Relaxed structures from a DFT study of CH3CH2I adsorbed on Ir(111) precovered with 1.9 hfac per nm²

They can include metastable forms and reference structures, such as a clean host or a free molecule. Learned potentials proposed many of the starting structures, and made any amorphous part.

A slab (C17F18H8IIr150O6), relaxed in rev-vdW-DF2 with the first 100 atoms held:
200
Lattice="13.643 0 0 -6.8215 11.8152 0 0 0 30" pbc="T T F"
Ir 1.364 0.788 6
Ir 4.093 0.788 6
Ir 6.821 0.788 6
Ir 9.55 0.788 6
Ir 12.279 0.788 6
Ir 0 3.151 6
Ir 2.729 3.151 6
Ir 5.457 3.151 6
Ir 8.186 3.151 6
Ir 10.914 3.151 6
Ir -1.364 5.514 6
Ir 1.364 5.514 6
Ir 4.093 5.514 6
Ir 6.822 5.514 6
Ir 9.55 5.514 6
Ir -2.729 7.877 6
Ir 0 7.877 6
Ir 2.729 7.877 6
Ir 5.457 7.877 6
Ir 8.186 7.877 6
Ir -4.093 10.24 6
Ir -1.364 10.24 6
Ir 1.364 10.24 6
Ir 4.093 10.24 6
Ir 6.822 10.24 6
Ir 0 0 8.228
Ir 2.729 0 8.228
Ir 5.457 0 8.228
Ir 8.186 0 8.228
Ir 10.914 0 8.228
Ir -1.364 2.363 8.228
Ir 1.364 2.363 8.228
Ir 4.093 2.363 8.228
Ir 6.822 2.363 8.228
Ir 9.55 2.363 8.228
Ir -2.729 4.726 8.228
Ir 0 4.726 8.228
Ir 2.729 4.726 8.228
Ir 5.457 4.726 8.228
Ir 8.186 4.726 8.228
Ir -4.093 7.089 8.228
Ir -1.364 7.089 8.228
Ir 1.364 7.089 8.228
Ir 4.093 7.089 8.228
Ir 6.821 7.089 8.228
Ir -5.457 9.452 8.228
Ir -2.729 9.452 8.228
Ir 0 9.452 8.228
Ir 2.729 9.452 8.228
Ir 5.457 9.452 8.228
Ir 0 1.575 10.456
Ir 2.729 1.575 10.456
Ir 5.457 1.575 10.456
Ir 8.186 1.575 10.456
Ir 10.914 1.575 10.456
Ir -1.364 3.938 10.456
Ir 1.364 3.938 10.456
Ir 4.093 3.938 10.456
Ir 6.822 3.938 10.456
Ir 9.55 3.938 10.456
Ir -2.729 6.301 10.456
Ir 0 6.301 10.456
Ir 2.729 6.301 10.456
Ir 5.457 6.301 10.456
Ir 8.186 6.301 10.456
Ir -4.093 8.665 10.456
Ir -1.364 8.665 10.456
Ir 1.364 8.665 10.456
Ir 4.093 8.665 10.456
Ir 6.821 8.665 10.456
Ir -5.457 11.027 10.456
Ir -2.729 11.027 10.456
Ir 0 11.027 10.456
Ir 2.729 11.027 10.456
Ir 5.457 11.027 10.456
Ir 1.364 0.788 12.684
Ir 4.093 0.788 12.684
Ir 6.821 0.788 12.684
Ir 9.55 0.788 12.684
Ir 12.279 0.788 12.684
Ir 0 3.151 12.684
Ir 2.729 3.151 12.684
Ir 5.457 3.151 12.684
Ir 8.186 3.151 12.684
Ir 10.914 3.151 12.684
Ir -1.364 5.514 12.684
Ir 1.364 5.514 12.684
Ir 4.093 5.514 12.684
Ir 6.822 5.514 12.684
Ir 9.55 5.514 12.684
Ir -2.729 7.877 12.684
Ir 0 7.877 12.684
Ir 2.729 7.877 12.684
Ir 5.457 7.877 12.684
Ir 8.186 7.877 12.684
Ir -4.093 10.24 12.684
Ir -1.364 10.24 12.684
Ir 1.364 10.24 12.684
Ir 4.093 10.24 12.684
Ir 6.822 10.24 12.684
Ir 5.463 0.002 14.891
Ir 6.827 2.346 14.924
Ir -1.351 2.351 14.912
Ir 1.352 2.356 14.893
Ir 4.099 2.359 14.907
Ir 9.553 2.369 14.93
Ir -0.002 4.731 14.877
Ir 2.733 4.742 14.892
Ir 5.467 4.731 14.876
Ir 8.191 4.725 14.902
Ir 10.889 4.714 14.907
Ir -1.367 7.091 14.893
Ir 1.369 7.096 14.912
Ir 4.092 7.091 14.906
Ir 9.545 7.08 14.905
Ir -2.738 9.45 14.878
Ir -0.026 9.45 14.938
Ir 2.728 9.465 14.907
Ir 5.468 9.452 14.915
Ir -4.108 11.807 14.895
Ir 1.366 11.806 14.923
Ir 4.095 11.802 14.928
Ir 6.82 11.803 14.893
Ir 6.849 7.084 14.963
Ir 8.181 9.437 14.954
Ir 2.741 1.61 17.038
Ir -2.737 11.049 17.041
Ir 0.021 1.631 17.12
Ir 5.438 1.592 17.119
Ir 8.214 1.561 17.137
Ir 10.943 1.594 17.051
Ir 6.781 3.948 17.05
Ir 9.572 3.932 17.129
Ir -1.346 3.958 17.06
Ir 1.363 3.961 17.052
Ir 4.094 3.951 17.059
Ir -2.676 6.283 17.109
Ir 0.007 6.295 17.058
Ir 5.446 6.281 17.072
Ir 6.827 8.649 17.135
Ir -4.069 8.729 17.088
Ir -1.381 8.69 17.115
Ir 1.349 8.678 17.07
Ir 4.075 8.66 17.059
Ir 2.736 11.013 17.149
Ir 2.73 6.304 17.185
Ir -0.016 11.049 17.198
Ir 5.468 11.025 17.163
Ir -5.45 11.081 17.176
Ir 8.184 6.274 17.319
O -2.942 8.371 18.854
O 0.492 1.255 19.048
C -3.087 6.971 19.042
C 6.659 0.19 19.108
O 5.578 1.042 19.062
O 9.285 4.203 19.136
C -6.132 11.708 19.103
C 7.929 1.1 19.218
O 6.561 8.679 19.22
C 6.091 11.04 19.226
C 8.564 5.319 19.314
C 9.096 6.655 19.252
O 2.91 11.319 19.255
H 1.449 4.053 19.746
C 9.114 0.481 19.753
H 7.66 2.004 19.77
H 3.913 3.426 19.78
I 2.646 6.451 19.837
H 8.534 7.424 19.797
C 6.109 9.706 19.785
H 5.46 11.715 19.816
F 6.691 3.962 19.974
F 2.859 0.203 20.069
F -0.931 7.071 20.096
C -2.181 6.558 20.216
C 7.398 5.084 20.286
F -2.06 5.221 20.344
F 6.522 6.104 20.342
F -1.548 10.428 20.265
C -0.361 11.052 20.306
C -5.168 11.448 20.277
F 0.608 10.103 20.381
C 2.132 4.41 20.534
F -4.967 10.124 20.501
C 3.358 3.563 20.724
F 10.978 1.52 20.797
C 9.742 1.022 21.063
H 3.041 2.56 21.057
F 4.206 9.138 21.066
C 5.525 9.451 21.195
F 1.162 0.161 21.429
F -2.693 7.032 21.384
H 4.043 3.978 21.477
H 1.569 4.621 21.452
F 7.896 4.899 21.532
F -0.307 11.757 21.474
F 9.014 2.002 21.619
F 6.14 8.429 21.808
F 9.872 0.026 21.96
F 5.617 10.537 21.979

A slab (C17F18H8IIr150O6), relaxed in rev-vdW-DF2 with the first 100 atoms held:
200
Lattice="13.643 0 0 -6.8215 11.8152 0 0 0 30" pbc="T T F"
Ir 1.364 0.788 6
Ir 4.093 0.788 6
Ir 6.821 0.788 6
Ir 9.55 0.788 6
Ir 12.279 0.788 6
Ir 0 3.151 6
Ir 2.729 3.151 6
Ir 5.457 3.151 6
Ir 8.186 3.151 6
Ir 10.914 3.151 6
Ir -1.364 5.514 6
Ir 1.364 5.514 6
Ir 4.093 5.514 6
Ir 6.822 5.514 6
Ir 9.55 5.514 6
Ir -2.729 7.877 6
Ir 0 7.877 6
Ir 2.729 7.877 6
Ir 5.457 7.877 6
Ir 8.186 7.877 6
Ir -4.093 10.24 6
Ir -1.364 10.24 6
Ir 1.364 10.24 6
Ir 4.093 10.24 6
Ir 6.822 10.24 6
Ir 0 0 8.228
Ir 2.729 0 8.228
Ir 5.457 0 8.228
Ir 8.186 0 8.228
Ir 10.914 0 8.228
Ir -1.364 2.363 8.228
Ir 1.364 2.363 8.228
Ir 4.093 2.363 8.228
Ir 6.822 2.363 8.228
Ir 9.55 2.363 8.228
Ir -2.729 4.726 8.228
Ir 0 4.726 8.228
Ir 2.729 4.726 8.228
Ir 5.457 4.726 8.228
Ir 8.186 4.726 8.228
Ir -4.093 7.089 8.228
Ir -1.364 7.089 8.228
Ir 1.364 7.089 8.228
Ir 4.093 7.089 8.228
Ir 6.821 7.089 8.228
Ir -5.457 9.452 8.228
Ir -2.729 9.452 8.228
Ir 0 9.452 8.228
Ir 2.729 9.452 8.228
Ir 5.457 9.452 8.228
Ir 0 1.575 10.456
Ir 2.729 1.575 10.456
Ir 5.457 1.575 10.456
Ir 8.186 1.575 10.456
Ir 10.914 1.575 10.456
Ir -1.364 3.938 10.456
Ir 1.364 3.938 10.456
Ir 4.093 3.938 10.456
Ir 6.822 3.938 10.456
Ir 9.55 3.938 10.456
Ir -2.729 6.301 10.456
Ir 0 6.301 10.456
Ir 2.729 6.301 10.456
Ir 5.457 6.301 10.456
Ir 8.186 6.301 10.456
Ir -4.093 8.665 10.456
Ir -1.364 8.665 10.456
Ir 1.364 8.665 10.456
Ir 4.093 8.665 10.456
Ir 6.821 8.665 10.456
Ir -5.457 11.027 10.456
Ir -2.729 11.027 10.456
Ir 0 11.027 10.456
Ir 2.729 11.027 10.456
Ir 5.457 11.027 10.456
Ir 1.364 0.788 12.684
Ir 4.093 0.788 12.684
Ir 6.821 0.788 12.684
Ir 9.55 0.788 12.684
Ir 12.279 0.788 12.684
Ir 0 3.151 12.684
Ir 2.729 3.151 12.684
Ir 5.457 3.151 12.684
Ir 8.186 3.151 12.684
Ir 10.914 3.151 12.684
Ir -1.364 5.514 12.684
Ir 1.364 5.514 12.684
Ir 4.093 5.514 12.684
Ir 6.822 5.514 12.684
Ir 9.55 5.514 12.684
Ir -2.729 7.877 12.684
Ir 0 7.877 12.684
Ir 2.729 7.877 12.684
Ir 5.457 7.877 12.684
Ir 8.186 7.877 12.684
Ir -4.093 10.24 12.684
Ir -1.364 10.24 12.684
Ir 1.364 10.24 12.684
Ir 4.093 10.24 12.684
Ir 6.822 10.24 12.684
Ir 5.462 0.001 14.892
Ir 6.828 2.346 14.926
Ir -1.354 2.355 14.917
Ir 1.351 2.356 14.896
Ir 4.099 2.357 14.91
Ir 9.553 2.369 14.928
Ir -0.003 4.731 14.88
Ir 2.731 4.74 14.895
Ir 5.464 4.726 14.874
Ir 8.194 4.722 14.907
Ir 10.895 4.724 14.918
Ir -1.375 7.087 14.895
Ir 1.367 7.094 14.912
Ir 4.089 7.087 14.906
Ir 6.831 7.096 14.941
Ir 9.541 7.08 14.911
Ir -2.748 9.442 14.9
Ir -0.004 9.46 14.893
Ir 2.735 9.464 14.903
Ir 5.472 9.454 14.912
Ir -4.105 11.806 14.899
Ir 1.37 11.808 14.919
Ir 4.099 11.803 14.931
Ir 6.82 11.805 14.897
Ir 8.185 9.446 14.954
Ir 2.743 1.606 17.041
Ir -2.734 11.031 17.048
Ir 0.018 1.629 17.118
Ir 5.441 1.588 17.122
Ir 8.213 1.553 17.144
Ir 10.939 1.594 17.055
Ir 4.096 3.947 17.063
Ir 6.786 3.948 17.056
Ir 9.572 3.923 17.149
Ir -1.351 3.969 17.071
Ir 1.362 3.959 17.053
Ir -0.015 6.299 17.064
Ir 5.443 6.276 17.069
Ir 6.822 8.645 17.127
Ir -4.047 8.701 17.113
Ir -1.334 8.688 17.053
Ir 1.357 8.679 17.065
Ir 4.082 8.655 17.055
Ir 2.738 11.008 17.142
Ir -2.708 6.316 17.174
Ir 2.721 6.301 17.182
Ir 8.165 6.268 17.164
Ir -0.016 11.029 17.187
Ir 5.469 11.017 17.162
Ir -5.446 11.086 17.19
O -3.513 8.302 19.025
C 6.642 0.144 19.098
O 5.567 1.002 19.056
O 0.449 1.256 19.05
C -3.399 6.923 19.095
C -6.15 11.714 19.115
C 7.919 1.044 19.217
C 8.815 6.376 19.235
O 6.583 8.655 19.211
C 6.086 11.014 19.229
O 2.903 11.267 19.245
O 9.152 3.978 19.256
C 8.556 5.028 19.645
H 1.463 4.016 19.734
C 9.095 0.413 19.759
H 7.651 1.939 19.778
H 3.959 3.505 19.768
I 2.555 6.463 19.832
H 8.189 7.107 19.759
C 6.132 9.677 19.785
H 5.441 11.672 19.824
F 2.844 0.204 20.084
F -1.282 7.224 20.192
F -1.571 10.346 20.197
C -2.47 6.585 20.278
C -0.396 10.992 20.281
C -5.199 11.488 20.309
F -2.215 5.257 20.375
F 0.588 10.059 20.375
C 2.131 4.399 20.523
F 6.812 3.659 20.595
F -5.036 10.176 20.601
C 3.392 3.603 20.71
C 7.484 4.821 20.745
F 10.919 1.474 20.842
F 6.568 5.811 20.751
H 3.116 2.582 21.024
C 9.705 0.916 21.091
F 4.247 9.109 21.087
C 5.57 9.408 21.2
F 1.134 0.274 21.427
H 1.56 4.583 21.443
F -3.048 6.965 21.449
H 4.051 4.037 21.474
F -0.389 11.684 21.455
F 8.943 1.841 21.695
F 6.184 8.371 21.787
F 3.059 11.705 21.944
F 8.09 4.802 21.953
F 5.686 10.482 21.998

A slab (C17F18H8IIr150O6), relaxed in rev-vdW-DF2 with the first 100 atoms held:
200
Lattice="13.643 0 0 -6.8215 11.8152 0 0 0 30" pbc="T T F"
Ir 1.364 0.788 6
Ir 4.093 0.788 6
Ir 6.821 0.788 6
Ir 9.55 0.788 6
Ir 12.279 0.788 6
Ir 0 3.151 6
Ir 2.729 3.151 6
Ir 5.457 3.151 6
Ir 8.186 3.151 6
Ir 10.914 3.151 6
Ir -1.364 5.514 6
Ir 1.364 5.514 6
Ir 4.093 5.514 6
Ir 6.822 5.514 6
Ir 9.55 5.514 6
Ir -2.729 7.877 6
Ir 0 7.877 6
Ir 2.729 7.877 6
Ir 5.457 7.877 6
Ir 8.186 7.877 6
Ir -4.093 10.24 6
Ir -1.364 10.24 6
Ir 1.364 10.24 6
Ir 4.093 10.24 6
Ir 6.822 10.24 6
Ir 0 0 8.228
Ir 2.729 0 8.228
Ir 5.457 0 8.228
Ir 8.186 0 8.228
Ir 10.914 0 8.228
Ir -1.364 2.363 8.228
Ir 1.364 2.363 8.228
Ir 4.093 2.363 8.228
Ir 6.822 2.363 8.228
Ir 9.55 2.363 8.228
Ir -2.729 4.726 8.228
Ir 0 4.726 8.228
Ir 2.729 4.726 8.228
Ir 5.457 4.726 8.228
Ir 8.186 4.726 8.228
Ir -4.093 7.089 8.228
Ir -1.364 7.089 8.228
Ir 1.364 7.089 8.228
Ir 4.093 7.089 8.228
Ir 6.821 7.089 8.228
Ir -5.457 9.452 8.228
Ir -2.729 9.452 8.228
Ir 0 9.452 8.228
Ir 2.729 9.452 8.228
Ir 5.457 9.452 8.228
Ir 0 1.575 10.456
Ir 2.729 1.575 10.456
Ir 5.457 1.575 10.456
Ir 8.186 1.575 10.456
Ir 10.914 1.575 10.456
Ir -1.364 3.938 10.456
Ir 1.364 3.938 10.456
Ir 4.093 3.938 10.456
Ir 6.822 3.938 10.456
Ir 9.55 3.938 10.456
Ir -2.729 6.301 10.456
Ir 0 6.301 10.456
Ir 2.729 6.301 10.456
Ir 5.457 6.301 10.456
Ir 8.186 6.301 10.456
Ir -4.093 8.665 10.456
Ir -1.364 8.665 10.456
Ir 1.364 8.665 10.456
Ir 4.093 8.665 10.456
Ir 6.821 8.665 10.456
Ir -5.457 11.027 10.456
Ir -2.729 11.027 10.456
Ir 0 11.027 10.456
Ir 2.729 11.027 10.456
Ir 5.457 11.027 10.456
Ir 1.364 0.788 12.684
Ir 4.093 0.788 12.684
Ir 6.821 0.788 12.684
Ir 9.55 0.788 12.684
Ir 12.279 0.788 12.684
Ir 0 3.151 12.684
Ir 2.729 3.151 12.684
Ir 5.457 3.151 12.684
Ir 8.186 3.151 12.684
Ir 10.914 3.151 12.684
Ir -1.364 5.514 12.684
Ir 1.364 5.514 12.684
Ir 4.093 5.514 12.684
Ir 6.822 5.514 12.684
Ir 9.55 5.514 12.684
Ir -2.729 7.877 12.684
Ir 0 7.877 12.684
Ir 2.729 7.877 12.684
Ir 5.457 7.877 12.684
Ir 8.186 7.877 12.684
Ir -4.093 10.24 12.684
Ir -1.364 10.24 12.684
Ir 1.364 10.24 12.684
Ir 4.093 10.24 12.684
Ir 6.822 10.24 12.684
Ir 8.174 0.015 14.916
Ir 10.911 0.002 14.877
Ir -1.365 2.386 14.894
Ir 1.366 2.381 14.896
Ir 4.096 2.363 14.88
Ir 6.833 2.364 14.923
Ir 9.542 2.368 14.903
Ir 0.002 4.736 14.903
Ir 2.72 4.737 14.917
Ir 5.468 4.718 14.896
Ir 8.194 4.719 14.907
Ir 10.918 4.716 14.938
Ir -1.363 7.089 14.934
Ir 1.359 7.08 14.908
Ir 4.087 7.081 14.906
Ir 6.844 7.086 14.915
Ir 9.54 7.081 14.934
Ir -0.021 9.444 14.903
Ir 2.728 9.447 14.884
Ir 5.468 9.444 14.887
Ir -2.728 9.452 14.932
Ir -6.807 11.812 14.908
Ir -4.095 11.812 14.896
Ir -1.376 11.811 14.901
Ir -5.456 9.449 14.965
Ir 10.921 1.544 17.046
Ir -0.013 1.556 17.041
Ir 5.441 6.288 17.039
Ir 5.423 11.05 17.047
Ir 8.16 1.544 17.132
Ir 2.745 1.614 17.054
Ir 5.434 1.582 17.077
Ir -1.37 3.902 17.117
Ir 4.096 3.924 17.069
Ir -2.735 6.282 17.057
Ir 2.751 6.302 17.116
Ir 8.168 6.314 17.117
Ir 1.37 8.701 17.053
Ir 4.062 8.695 17.062
Ir 6.782 8.681 17.147
Ir -0.015 11.022 17.068
Ir 2.728 11.015 17.07
Ir -5.465 11.063 17.117
Ir 1.349 3.909 17.199
Ir 9.552 3.911 17.155
Ir 6.802 3.955 17.192
Ir 0.024 6.31 17.161
Ir -4.055 8.653 17.16
Ir -1.346 8.67 17.155
Ir -2.746 11.055 17.195
O -0.841 3.768 19.059
C 0.452 4.239 19.117
C 7.549 4.552 19.112
O 7.749 5.922 19.064
C -3.642 10.723 19.106
O -4.931 11.211 19.066
O 8.49 1.542 19.217
C 8.964 3.91 19.238
C 0.369 5.803 19.238
O 2.675 6.516 19.191
C -3.776 9.167 19.236
O -1.497 8.393 19.26
H 6.168 11.168 19.628
C 9.038 2.554 19.73
H 9.608 4.587 19.812
H -0.514 6.044 19.839
C 1.556 6.454 19.759
C -2.644 8.457 19.773
I 6.154 8.495 19.757
H -4.688 8.953 19.805
F 3.858 0.924 20.217
F 1.105 2.182 20.157
F 5.468 4.978 20.228
C 1.137 3.524 20.299
C 6.612 4.26 20.301
C -2.918 11.397 20.29
F 6.28 2.955 20.396
F 2.431 3.899 20.449
F -1.619 11.026 20.385
H 4.667 10.614 20.469
C 5.761 10.563 20.452
F 10.928 1.441 20.635
F -2.52 6.358 20.89
F 1.168 8.503 20.86
C 9.869 2.217 20.991
C 1.517 7.213 21.106
C -2.781 7.676 21.104
F 0.5 3.817 21.464
F 7.223 4.603 21.473
F -3.515 11.034 21.467
F 10.348 3.31 21.606
F -4.017 7.763 21.629
F 2.724 7.215 21.699
H -6.119 10.732 21.704
C 6.432 10.819 21.776
F 9.124 1.522 21.871
F 0.621 6.69 21.959
F -1.901 8.137 22.008
H 13.021 0.042 22.072
H 6.062 10.155 22.57
